Relaxed structures: V8Au

Films of V8Au with (110) faces were cut to different thicknesses. Each has the bulk's composition, and bare surfaces. The in-plane lattice was held at the bulk's, and all atoms relaxed.

The (110) surface of V8Au (I4/mmm), 6.3 Å film, relaxed in r2SCAN:
9
Lattice="6.4953 -0.0036 0 -0.7317 2.9986 0 0 0 17.375" pbc="T T F"
V 0 0 6.467
V 4.109 1.003 6.714
V 1.655 1.992 6.714
V 2.076 0.507 8.687
Au -0.366 1.499 8.687
V 3.687 2.488 8.687
V 4.109 1.003 10.661
V 1.655 1.992 10.661
V 0 0 10.908

The (110) surface of V8Au (I4/mmm), 6.3 Å film, relaxed in PBEsol:
9
Lattice="6.4527 0 0 -0.7253 2.9721 0 0 0 17.375" pbc="T T F"
V 0 0 6.485
V 4.081 0.996 6.718
V 1.646 1.976 6.718
V 2.068 0.505 8.687
Au -0.363 1.486 8.687
V 3.659 2.468 8.687
V 4.081 0.996 10.657
V 1.646 1.976 10.657
V 0 0 10.89

The (110) surface of V8Au (I4/mmm), 12.5 Å film, relaxed in r2SCAN:
18
Lattice="6.4953 -0.0036 0 -0.7317 2.9986 0 0 0 23.6437" pbc="T T F"
V 0 0 6.47
V 4.099 1 6.703
V 1.665 1.995 6.703
V 2.106 0.514 8.674
Au -0.366 1.499 8.672
V 3.657 2.481 8.674
V 4.083 0.996 10.787
V 1.681 1.999 10.787
V 0 0 10.874
V -0.366 1.499 12.769
V 2.047 0.499 12.856
V 3.717 2.496 12.856
Au 0 0 14.972
V 4.023 0.982 14.97
V 1.74 2.013 14.97
V 2.031 0.496 16.94
V 3.733 2.499 16.94
V -0.366 1.499 17.173

The (110) surface of V8Au (I4/mmm), 12.5 Å film, relaxed in PBEsol:
18
Lattice="6.4527 0 0 -0.7253 2.9721 0 0 0 23.6437" pbc="T T F"
V 0 0 6.507
V 4.065 0.992 6.717
V 1.662 1.98 6.717
V 2.099 0.512 8.7
Au -0.363 1.486 8.689
V 3.628 2.46 8.7
V 4.061 0.991 10.791
V 1.667 1.981 10.791
V 0 0 10.879
V -0.363 1.486 12.764
V 2.03 0.495 12.853
V 3.698 2.477 12.853
V 3.991 0.974 14.944
V 1.736 1.998 14.944
Au 0 0 14.955
V 2.025 0.494 16.927
V 3.703 2.478 16.927
V -0.363 1.486 17.137

The (110) surface of V8Au (I4/mmm), 18.8 Å film, relaxed in r2SCAN:
27
Lattice="6.4953 -0.0036 0 -0.7317 2.9986 0 0 0 29.9124" pbc="T T F"
V 0 0 6.455
V 4.103 1.001 6.686
V 1.661 1.994 6.686
V 2.104 0.514 8.65
Au -0.366 1.499 8.659
V 3.659 2.481 8.65
V 4.082 0.996 10.761
V 1.681 1.999 10.761
V 0 0 10.862
V 2.058 0.502 12.832
V -0.366 1.499 12.756
V 3.706 2.493 12.832
Au 0 0 14.956
V 3.988 0.973 14.956
V 1.776 2.022 14.956
V 2.058 0.502 17.08
V 3.706 2.493 17.08
V -0.366 1.499 17.157
V 0 0 19.05
V 4.082 0.996 19.151
V 1.681 1.999 19.151
V 2.104 0.514 21.262
Au -0.366 1.499 21.254
V 3.659 2.481 21.262
V 4.103 1.001 23.226
V 1.661 1.994 23.226
V 0 0 23.458

The (110) surface of V8Au (I4/mmm), 18.8 Å film, relaxed in PBEsol:
27
Lattice="6.4527 0 0 -0.7253 2.9721 0 0 0 29.9124" pbc="T T F"
V 0 0 6.512
V 4.068 0.993 6.719
V 1.659 1.979 6.719
V 2.097 0.512 8.696
Au -0.363 1.486 8.695
V 3.63 2.46 8.696
V 4.057 0.99 10.787
V 1.67 1.982 10.787
V 0 0 10.886
V -0.363 1.486 12.769
V 2.042 0.498 12.85
V 3.686 2.474 12.85
Au 0 0 14.956
V 3.962 0.967 14.956
V 1.765 2.005 14.956
V 2.042 0.498 17.062
V -0.363 1.486 17.144
V 3.686 2.474 17.062
V 0 0 19.027
V 4.057 0.99 19.126
V 1.67 1.982 19.126
V 2.097 0.512 21.217
Au -0.363 1.486 21.217
V 3.63 2.46 21.217
V 4.068 0.993 23.193
V 1.659 1.979 23.193
V 0 0 23.401
